Relaxed structures: P-3m1 MgBr2(0001) on R-3 SbI3(0001)

4 cells of MgBr2(0001) on 1 of SbI3(0001), with [1-210] along [1-210]; the film is strained by −2.8% and −2.8% in the plane and +2.4% along its normal. The learned potential PET-MAD placed the film on the substrate, for up to three pairs of terminations. DFT then relaxed up to 6 Å on each side of the interface, with the rest of the substrate held and the rest of the film rigid, and the same atoms of each slab alone.

The interface (24 Br, 18 I, 12 Mg and 6 Sb atoms), relaxed in r2SCAN+rVV10:
60
Lattice="7.4315 0 0 -3.7157 6.4359 0 0 0 50.4" pbc="T T F"
I 1.218 2.159 6.862
I -2.451 4.308 6.861
I 1.245 6.409 6.862
Sb 0.005 0.001 8.643
Sb 0.004 4.295 8.604
I -1.205 2.13 10.388
I 2.479 4.321 10.386
I -1.262 6.42 10.391
I 4.919 0.023 13.727
I 1.276 2.164 13.727
I 4.952 4.249 13.727
Sb 3.716 2.145 15.47
Sb 0 4.291 15.53
I -1.237 2.187 17.273
I 2.44 4.271 17.273
I -1.203 6.413 17.273
I 4.963 0.005 20.606
I 1.194 2.114 20.601
I 4.908 4.322 20.604
Sb 7.405 0.001 22.331
Sb 3.686 2.147 22.403
I 6.105 2.117 24.139
I 2.453 0.066 24.151
I 2.515 4.264 24.159
Br -0.249 2.222 27.742
Br 3.449 2.215 27.714
Br -2.135 5.422 27.731
Br 1.577 5.448 27.725
Mg 1.597 1.141 29.267
Mg 5.305 1.151 29.264
Mg -0.27 4.365 29.274
Mg 3.439 4.36 29.259
Br 3.447 0.075 30.807
Br 7.162 0.071 30.801
Br 1.593 3.291 30.806
Br 5.301 3.29 30.805
Br -0.278 2.218 34.097
Br 3.437 2.218 34.097
Br -2.136 5.436 34.097
Br 1.58 5.436 34.097
Mg 1.579 1.146 35.633
Mg 5.295 1.146 35.633
Mg -0.278 4.364 35.633
Mg 3.437 4.364 35.633
Br 3.438 0.073 37.168
Br 7.153 0.073 37.168
Br 1.58 3.291 37.168
Br 5.296 3.291 37.168
Br -0.276 2.216 40.475
Br 3.439 2.216 40.475
Br -2.134 5.434 40.475
Br 1.582 5.434 40.475
Mg 1.58 1.141 42.011
Mg 5.296 1.141 42.011
Mg -0.277 4.359 42.011
Mg 3.438 4.359 42.011
Br 3.439 0.071 43.554
Br 7.155 0.071 43.554
Br 1.581 3.289 43.554
Br 5.297 3.289 43.554

The strained slab of P-3m1 MgBr2(0001) alone (24 Br and 12 Mg atoms), relaxed in r2SCAN+rVV10:
36
Lattice="7.4315 0 0 -3.7157 6.4359 0 0 0 30.24" pbc="T T F"
Br -0.288 2.219 7.204
Br 3.427 2.219 7.204
Br -2.146 5.436 7.204
Br 1.57 5.436 7.204
Mg 1.568 1.147 8.746
Mg 5.284 1.147 8.746
Mg -0.29 4.365 8.746
Mg 3.426 4.365 8.746
Br 3.427 0.073 10.28
Br 7.143 0.073 10.28
Br 1.57 3.291 10.28
Br 5.285 3.291 10.28
Br -0.288 2.219 13.579
Br 3.428 2.219 13.579
Br -2.146 5.437 13.579
Br 1.57 5.437 13.579
Mg 1.57 1.146 15.115
Mg 5.286 1.146 15.115
Mg -0.288 4.364 15.115
Mg 3.428 4.364 15.115
Br 3.428 0.074 16.651
Br 7.144 0.074 16.651
Br 1.57 3.291 16.651
Br 5.286 3.291 16.651
Br -0.286 2.216 19.957
Br 3.43 2.216 19.957
Br -2.144 5.434 19.957
Br 1.572 5.434 19.957
Mg 1.571 1.141 21.493
Mg 5.287 1.141 21.493
Mg -0.287 4.359 21.493
Mg 3.429 4.359 21.493
Br 3.43 0.071 23.036
Br 7.145 0.071 23.036
Br 1.572 3.289 23.036
Br 5.287 3.289 23.036
